Relaxed structures: amorphous B63Al21Zn16 oxide

A learned potential made each cell by melting and quenching, and DFT then relaxed it at 0 K.

A cell of the glass, with its volume free (Al9B27O61Zn7), relaxed in r2SCAN+rVV10:
104
Lattice="10.8838 0 0 0 10.8838 0 0 0 10.8838" pbc="T T T"
O 3.642 6.463 0.002
B 9.113 2.01 0.283
O 9.618 0.752 0.425
O 7.273 8.585 0.363
B 2.973 0.75 0.47
Zn 8.764 9.775 0.478
Al 0.315 10.785 0.59
O 1.682 0.879 0.834
O 5.284 3.812 0.887
O 3.684 10.258 0.929
Zn 9.263 4.708 1.154
O 5.592 7.065 1.164
O 0.364 4.634 1.256
B 6.713 7.804 1.35
O 3.988 1.441 1.495
O 9.003 2.731 1.51
O 8.177 6.082 1.64
B 4.507 0.168 1.702
O 2.498 3.785 1.702
O 10.36 9.568 1.662
Al 4.098 3.22 1.968
B 1.242 3.934 2.046
O 7.483 1.13 2.151
O 5.567 10.646 2.404
B 8.581 1.866 2.581
B 8.27 6.899 2.694
O 7.271 7.939 2.652
B 6.734 0.288 2.935
B 10.445 9.861 3.04
O 0.664 3.36 3.235
O 0.409 0.054 3.316
O 4.39 3.252 3.661
O 9.168 6.872 3.68
O 9.2 1.745 3.762
O 9.796 9.206 4.013
O 7.179 10.698 4.111
Al 0.154 1.61 4.313
O 6.436 2.274 4.427
B 0.399 4.058 4.411
Zn 6.752 8.845 4.429
B 5.14 2.526 4.47
O 2.081 1.617 4.62
O 0.597 5.371 4.578
B 9.541 7.917 4.623
O 3.258 9.564 4.811
Zn 1.672 10.433 4.88
O 5.204 8.18 5.219
O 10.764 3.174 5.34
Al 7.555 1.196 5.372
O 10.669 7.46 5.37
B 10.684 6.099 5.501
O 8.222 8.063 5.534
B 3.919 8.618 5.495
O 4.32 1.859 5.58
B 2.791 1.973 5.701
O 0.16 0.513 5.82
O 8.72 0.185 6.239
O 8.197 2.776 6.376
O 9.942 5.443 6.418
O 6.261 0.71 6.513
B 9.981 0.155 6.558
B 5.053 1.17 6.625
O 3.458 7.963 6.645
Al 9.71 3.752 6.687
O 2.359 2.244 6.936
B 8.173 8.189 6.898
Zn 5.334 7.188 6.975
B 7.455 3.34 7.406
O 5.158 5.418 7.352
O 6.125 3.299 7.541
O 9.358 8.508 7.54
O 7.018 8.131 7.669
O 4.35 0.943 7.792
Zn 2.263 8.62 7.847
O 10.221 10.612 7.948
O 1.787 10.43 7.955
O 10.353 3.115 8.223
O 8.259 4.145 8.229
B 5.548 4.472 8.167
Al 2.612 1.125 8.291
B 9.312 9.571 8.375
B 0.601 10.744 8.765
B 0.584 2.676 8.92
O 0.9 1.336 8.976
B 9.189 3.722 9.252
Al 5.167 0.915 9.385
Al 6.8 8.764 9.413
O 8.423 9.689 9.373
O 5.455 4.497 9.539
O 1.347 3.502 9.625
O 5.717 10.177 9.562
O 5.424 7.584 9.722
O 2.677 8.247 9.651
O 0.394 10.008 9.923
O 3.412 0.96 9.979
O 8.799 2.564 9.996
O 9.77 4.74 10.044
O 1.413 6.336 9.998
O 5.934 2.218 10.121
B 2.571 6.973 10.176
Zn 4.15 9.253 10.202
Al 0.639 4.886 10.389
B 5.568 3.489 10.493
B 4.927 6.942 10.837

A cell of the glass, with its volume free (Al9B27O61Zn7), relaxed in r2SCAN+rVV10:
104
Lattice="10.5346 0 0 0 10.5346 0 0 0 10.5346" pbc="T T T"
B 9.846 3.274 0.009
Zn 7.211 3.277 0.105
O 9.07 4.225 0.598
O 1.361 5.805 0.557
B 7.037 7.293 0.552
Al 9.5 0.633 0.707
Zn 9.819 5.976 0.657
O 6.48 8.523 0.668
O 7.943 10.409 0.776
B 2.023 6.869 1.049
O 3.374 7.006 1.029
B 0.718 8.849 0.952
Zn 4.461 2.261 1.113
B 7.01 9.653 1.317
O 2.859 3.384 1.415
O 6.644 6.266 1.394
O 0.046 9.868 1.505
O 1.253 7.837 1.723
O 6.101 3.162 1.759
B 4.07 7.856 1.844
O 3.852 9.189 1.826
O 9.898 1.617 2.21
O 4.082 0.893 2.57
O 9.497 6.245 2.607
B 5.911 6.359 2.552
O 6.468 9.935 2.567
B 3.423 10.212 2.612
B 2.646 3.797 2.706
O 4.917 7.265 2.763
B 6.577 3.109 3.015
O 1.92 4.895 2.983
Zn 0.508 0.312 3.197
O 7.92 3.467 3.202
Al 0.418 5.596 3.412
O 2.333 10.054 3.43
Al 8.393 5.167 3.525
Al 9.497 2.635 3.563
O 6.352 5.525 3.555
O 3.166 3.099 3.804
B 7.03 9.935 3.799
O 10.002 4.269 4.046
O 8.102 9.059 3.99
Al 4.4 1.828 4.06
O 5.875 2.736 4.115
O 0.598 1.931 4.643
O 1.061 6.749 4.593
Zn 1.574 8.665 4.592
O 10.35 9.518 4.608
O 6.605 0.206 4.794
B 9.148 8.994 4.832
O 8.927 1.618 4.996
O 8.068 5.846 5.148
Zn 1.937 3.129 5.342
Al 6.296 5.614 5.375
B 2.091 6.312 5.412
O 3.888 0.976 5.472
O 3.016 7.331 5.565
O 4.469 9.181 5.628
B 10.18 1.713 5.658
O 5.396 7.014 5.734
B 4.337 7.801 5.676
B 3.594 10.235 5.727
Al 7.562 1.009 5.987
O 2.104 5.077 5.976
O 8.921 8.292 6.112
O 2.282 9.879 6.137
Al 8.863 6.506 6.495
O 6.428 4.623 6.83
O 10.394 1.731 6.943
O 10.422 6.004 6.911
O 8.293 10.35 7.13
O 7.441 2.265 7.16
O 2.361 3.192 7.266
B 8.655 9.07 7.311
B 1.701 10.318 7.311
B 2.462 4.741 7.408
B 6.579 3.267 7.64
O 3.72 5.289 7.642
O 5.234 2.798 7.849
O 2.202 0.87 7.921
O 0.805 9.483 7.892
O 7.85 6.3 7.964
B 2.619 2.137 8.11
B 6.724 5.298 8.215
B 0.288 5.832 8.186
Zn 9.151 1.441 8.359
O 1.463 5.146 8.437
O 8.786 8.414 8.478
O 7.173 4.023 8.791
B 4.348 5.326 8.869
O 5.634 5.878 8.882
B 8.666 7.057 8.994
B 4.787 2.384 9.053
O 3.383 2.301 9.243
O 10.004 6.367 9.181
B 0.416 9.648 9.223
O 10.185 0.145 9.594
O 3.741 4.825 9.958
O 5.558 2.037 10.098
O 0.927 8.737 10.124
O 9.001 2.152 10.21
O 0.637 3.294 10.278
O 8.132 6.985 10.322
Al 2.122 4.292 10.451

A cell of the glass, with its volume free (Al9B27O60Zn6), relaxed in r2SCAN+rVV10:
102
Lattice="10.3337 0 0 0 10.3337 0 0 0 10.3337" pbc="T T T"
B 5.373 4.067 0
O 9.379 5.835 0.097
O 9.498 2.171 0.354
O 1.018 3.63 0.568
O 6.102 9.5 0.688
O 7.452 1.104 0.886
B 8.779 1.174 0.993
B 0.324 2.564 0.985
B 9.039 6.76 1.003
O 4.803 4.397 1.225
O 3.905 7.434 1.211
O 1.413 6.067 1.372
O 7.714 7.054 1.448
O 3.45 10.112 1.398
O 3.503 2.213 1.502
B 6.591 0.236 1.636
B 4.021 0.955 1.596
O 9.944 7.601 1.574
O 9.487 0.217 1.729
Zn 3.231 5.587 1.712
O 5.4 1.131 2.014
O 0.867 1.819 2.012
B 0.846 7.13 2.109
B 0.26 0.666 2.398
Al 5.018 2.929 2.352
Al 3.279 8.672 2.365
O 1.594 8.301 2.517
O 7.098 9.896 2.79
O 8.572 2.584 3.026
O 6.464 3.804 3.058
Al 7.797 7.317 3.244
O 0.658 0.089 3.567
B 7.591 3.308 3.619
O 3.423 4.972 3.639
O 0.434 6.781 3.647
O 8.598 5.828 3.715
B 8.123 9.971 3.69
B 9.929 5.682 3.81
O 0.189 4.475 3.887
Al 0.363 8.61 3.949
O 4.053 8.645 3.874
O 8.794 8.724 3.855
O 4.281 2.867 4.009
B 3.16 3.696 4.096
Zn 5.411 5.201 4.063
O 6.275 6.971 4.153
B 8.948 1.993 4.325
O 3.098 0.428 4.515
O 8.497 0.677 4.49
O 2.034 3.113 4.633
B 4.15 9.779 4.607
Al 1.525 1.179 4.806
O 10.261 2.263 4.808
B 0.567 3.638 4.904
O 7.836 3.114 5.004
O 5.241 10.149 5.327
Zn 4.572 1.573 5.421
B 6.251 7.139 5.554
O 0.933 8.805 5.571
O 5.715 4.39 6.018
O 5.093 6.658 6.204
O 7.331 7.517 6.225
O 0.454 4.129 6.269
O 1.513 1.254 6.585
Al 7.262 3.537 6.63
B 4.949 5.379 6.651
B 0.5 9.051 6.801
O 9.735 6.277 6.957
O 9.621 9.699 7.027
O 3.774 1.857 7.202
B 0.043 5.119 7.208
O 8.72 2.368 7.37
B 2.425 1.673 7.49
O 6.499 2.08 7.506
O 4.075 5.012 7.639
Al 8.215 6.909 7.599
O 2.399 6.688 7.71
B 7.784 1.495 7.771
O 7.649 4.8 7.785
Zn 0.22 2.665 7.858
O 1.227 8.784 7.948
B 8.719 9.562 8.026
O 7.867 0.278 8.34
B 3.018 5.605 8.312
Al 5.013 1.867 8.433
B 2.023 7.811 8.406
O 0.287 4.637 8.478
O 1.923 2.067 8.705
O 8.519 8.386 8.684
B 7.063 5.238 8.95
O 6.924 6.585 8.908
O 4.936 0.497 9.407
O 4.712 3.177 9.54
O 2.595 5.126 9.52
O 4.683 8.462 9.505
O 2.422 7.886 9.732
O 6.61 4.485 9.985
B 5.198 9.673 9.973
Zn 2.774 3.055 10.145
Al 0.725 5.222 10.164
Zn 7.1 8.008 10.194
B 3.668 7.893 10.256

A cell of the glass, with its volume free (Al8B26O58Zn7), relaxed in r2SCAN+rVV10:
99
Lattice="10.5625 0 0 0 10.5625 0 0 0 10.5625" pbc="T T T"
O 7.184 9.294 0.061
O 0.652 8.395 0.377
Zn 1.975 9.823 0.443
O 4.331 4.101 0.741
B 8.297 6.328 0.898
O 9.495 6.913 0.858
O 8.543 0.516 1.034
O 2.538 2.513 1.006
O 4.892 6.708 1.01
B 7.413 10.168 1.111
B 10.146 8.094 1.172
O 0.737 0.709 1.308
B 3.688 3.205 1.46
O 7.759 5.833 2.039
Al 9.888 0.062 2.128
O 3.123 10.385 2.085
Al 2.162 1.296 2.241
O 9.729 8.906 2.165
O 6.631 10.243 2.169
B 5.31 6.553 2.291
O 3.994 2.864 2.755
B 7.054 4.999 2.84
O 5.628 5.236 2.844
O 5.48 7.56 3.163
B 3.637 9.919 3.291
O 7.583 4.03 3.559
O 9.937 0.807 3.738
Al 6.269 0.248 3.754
Al 4.489 4.138 3.848
O 1.692 1.498 3.867
O 3.032 8.793 3.864
O 4.576 0.028 3.97
O 7.024 1.787 4.079
B 0.502 1.265 4.416
O 3.28 5.094 4.532
B 5.811 7.488 4.522
B 7.115 3.117 4.57
O 7.206 9.699 4.775
O 6.768 6.734 5.04
B 3.508 8.221 4.994
Zn 8.633 1.25 5.15
O 5.737 3.626 5.07
O 4.891 8.202 5.329
O 0.29 1.567 5.747
O 8.051 3.051 5.748
O 9.666 4.778 5.687
O 0.928 6.294 5.799
Al 2.268 5.01 5.919
B 10.1 6.046 5.928
O 0.692 8.864 5.887
O 2.8 7.647 5.971
B 7.684 9.532 6.009
O 1.76 3.39 6.145
O 9.301 7.062 6.208
B 1.425 7.639 6.229
B 1.448 2.136 6.373
B 9.068 3.778 6.405
B 5.465 3.906 6.447
O 8.729 10.363 6.421
Al 7.613 6.933 6.575
O 5.833 0.752 6.658
O 5.071 5.188 6.706
Zn 5.223 9.539 6.788
O 7.221 8.638 6.945
O 2.2 1.246 7.103
B 0.454 8.952 7.224
O 5.495 3.013 7.421
O 9.45 3.356 7.619
O 2.904 5.431 7.574
B 5.605 1.637 7.679
O 1.114 7.845 7.745
B 9.197 10.464 7.745
B 4.278 5.515 7.799
O 7.587 5.87 7.932
O 3.351 9.94 7.93
O 10.385 9.854 8.027
B 2.533 0.488 8.162
O 0.608 4.894 8.489
O 8.47 0.538 8.662
O 5.186 8.778 8.737
B 10.079 3.996 8.791
B 1.967 4.781 8.879
O 5.492 1.286 8.981
O 2.558 3.547 9.048
O 4.815 5.905 8.976
B 3.859 9.097 8.953
B 8.07 5.571 9.147
Zn 6.628 10.411 9.169
O 2.102 0.736 9.442
O 9.009 4.686 9.538
Zn 1.469 7.348 9.571
O 10.561 2.822 9.712
Al 1.712 2.392 9.959
O 2.308 5.713 10.001
O 3.132 8.616 9.959
Zn 9.312 1.486 10.105
Zn 6.046 7.677 10.127
O 7.513 6.3 10.274
Al 3.996 5.549 10.473

A cell of the glass, with its volume free (Al9B25O58Zn7), relaxed in r2SCAN+rVV10:
99
Lattice="10.2923 0 0 0 10.2923 0 0 0 10.2923" pbc="T T T"
Zn 2.524 6.624 0.083
O 9.363 2.239 0.289
O 4.018 5.05 0.364
O 1.482 1.203 0.491
O 0.894 4.349 0.478
Al 7.802 4.969 0.467
O 6.806 8.9 0.606
B 0.944 0.028 1.013
Zn 3.434 1.141 1.008
O 5.319 1.747 1.049
O 7.393 3.367 1.013
O 1.794 9.205 0.969
B 8.313 2.348 1.085
O 10.041 10.219 1.564
O 8.649 5.807 1.714
B 4.018 4.799 1.761
O 2.527 7.154 1.896
B 6.648 8.465 1.903
B 1.77 8.312 2.018
O 7.909 1.423 2.117
O 3.378 3.668 2.166
O 5.564 7.756 2.286
Al 6.177 1.832 2.572
O 4.647 5.616 2.624
Al 8.749 10.217 2.64
O 3.079 0.546 2.759
O 7.639 8.824 2.758
B 8.613 5.276 2.956
B 4.816 6.923 3.04
O 1.08 8.429 3.169
O 9.535 4.332 3.35
B 2.916 3.605 3.486
O 5.826 0.501 3.644
O 5.833 3.158 3.628
O 7.615 5.685 3.778
B 3.264 1.133 3.91
Zn 2.335 6.644 3.916
O 2.371 4.709 4.037
O 3.005 2.456 4.23
O 4.244 7.28 4.253
O 9.18 10.058 4.348
B 9.409 3.513 4.459
Al 0.342 8.824 4.696
B 5.207 10.289 4.715
B 6.777 5.86 4.794
Zn 7.676 8.658 4.804
O 0.193 2.806 4.922
B 6.023 3.511 4.886
O 3.845 0.344 5.003
O 8.181 3.305 5.001
O 5.887 4.893 5.246
O 9.373 7.653 5.28
O 6.654 7.068 5.375
O 1.279 7.195 5.463
O 5.83 9.362 5.515
O 1.142 10.144 5.517
Zn 1.417 4.186 5.607
Zn 9.942 1.112 5.666
B 0.001 6.682 5.67
Al 5.049 7.741 5.845
O 10.062 5.354 5.978
O 6.228 2.786 6.082
B 7.697 3.004 6.332
Al 2.584 10.088 6.478
O 3.616 8.518 6.675
O 8.369 1.789 6.845
O 2.47 4.325 7.17
O 2.714 1.331 7.262
O 7.857 4.151 7.267
Zn 5.928 4.659 7.333
O 5.202 6.598 7.415
Al 9.405 4.953 7.68
B 2.743 8.204 7.756
O 9.654 6.719 7.946
O 1.804 9.086 7.933
B 7.988 1.143 8.018
B 1.717 3.668 8.02
O 0.337 3.647 8.169
O 8.875 0.119 8.316
B 3.033 1.721 8.478
B 4.626 7.216 8.471
O 3.192 7.149 8.603
O 7.319 8.654 8.638
O 6.93 1.448 8.773
B 8.59 9.195 8.831
O 2.263 2.804 9.031
O 5.284 3.762 9.07
B 10.012 7.305 9.082
O 4.031 1.215 9.253
O 5.172 7.995 9.429
O 9.565 8.512 9.498
Al 5.563 2.044 9.62
O 9.126 4.972 9.619
B 6.437 8.482 9.655
B 5.236 4.809 9.969
O 0.55 6.561 10.002
Al 0.69 2.69 10.132
B 0.071 5.252 10.24
O 6.298 5.602 10.169

A cell of the glass, with its volume free (Al9B27O60Zn6), relaxed in r2SCAN+rVV10:
102
Lattice="10.4569 0 0 0 10.4569 0 0 0 10.4569" pbc="T T T"
B 6.407 5.437 0.036
O 5.684 8.588 0.034
O 0.363 1.827 0.103
B 8.119 3.631 0.051
O 6.737 4.117 0.144
Zn 9.48 9.767 0.076
O 3.375 1.356 0.371
O 0.603 4.832 0.383
O 1.98 6.773 0.545
O 8.205 8.299 0.515
B 1.72 5.496 0.849
O 6.95 6.412 0.783
Al 0.083 3.271 1.058
B 8.156 7.031 1.056
Zn 1.618 0.767 1.32
B 5.167 8.397 1.313
O 0.503 9.629 1.298
B 2.68 7.561 1.447
O 4.022 7.683 1.365
O 8.863 3.637 1.486
O 5.977 1.316 1.607
O 2.594 4.859 1.732
Al 4.261 1.353 1.888
O 9.07 6.5 1.859
O 1.414 2.83 2.156
B 2.527 3.592 2.194
O 5.851 8.99 2.299
O 1.963 8.153 2.435
B 0.761 8.812 2.389
O 3.087 0.283 2.639
O 3.739 2.977 2.659
Al 8.602 5.025 2.681
O 6.926 4.975 3.06
Zn 6.764 1.185 3.379
O 10.428 8.748 3.499
O 9.978 0.628 3.578
B 4.696 3.487 3.622
B 6.266 8.827 3.617
O 4.735 4.808 3.897
B 3.173 10.428 3.988
O 5.58 2.602 4.104
O 9.499 4.861 4.143
B 6.092 5.141 4.068
O 7.09 9.822 4.076
B 9.998 9.839 4.191
O 5.927 7.731 4.304
B 9.424 1.639 4.366
O 4.471 10.456 4.461
O 10.204 2.696 4.685
O 8.107 1.568 4.751
O 2.121 10.23 4.782
B 9.587 3.886 5.066
O 6.527 5.475 5.358
O 9.523 9.745 5.472
Al 7.629 10.384 5.793
B 4.674 0.087 5.854
Al 6.398 7.247 5.9
O 3.624 2.516 5.992
O 5.913 0.554 6.242
Zn 5.502 2.51 6.152
B 2.28 10.396 6.238
O 9.016 3.984 6.323
O 2.795 7.594 6.406
B 2.398 2.387 6.511
O 7.32 8.692 6.503
O 1.729 1.182 6.667
Al 7.587 4.909 6.676
O 3.659 10.204 6.682
O 1.691 3.515 6.911
B 1.619 8.049 6.938
O 1.294 9.389 6.885
O 5.09 7.168 7.096
O 8.507 0.622 7.234
O 7.74 6.566 7.199
Al 9.986 10.053 7.234
O 6.626 3.593 7.423
B 3.773 7.575 7.351
O 0.813 7.184 7.592
B 7.862 7.98 7.635
Zn 8.312 2.378 7.917
B 0.76 3.585 7.873
O 9.279 8.411 7.943
O 0.016 2.429 8.278
B 10.148 7.345 8.321
O 0.511 4.763 8.442
Zn 5.198 3.916 8.741
O 3.622 7.885 8.663
O 7.017 8.14 8.821
O 10.43 0.147 8.968
Al 5.305 7.479 8.998
B 0.15 1.468 9.247
O 3.52 3.212 9.288
O 5.291 1.666 9.424
B 10.099 5.179 9.446
O 9.806 6.581 9.37
O 5.476 5.768 9.533
O 8.924 4.408 9.617
B 4.009 2.066 9.783
O 8.035 2.282 10.011
B 7.13 8.864 10.109
O 7.506 10.221 10.069
Al 6.662 1.248 10.409
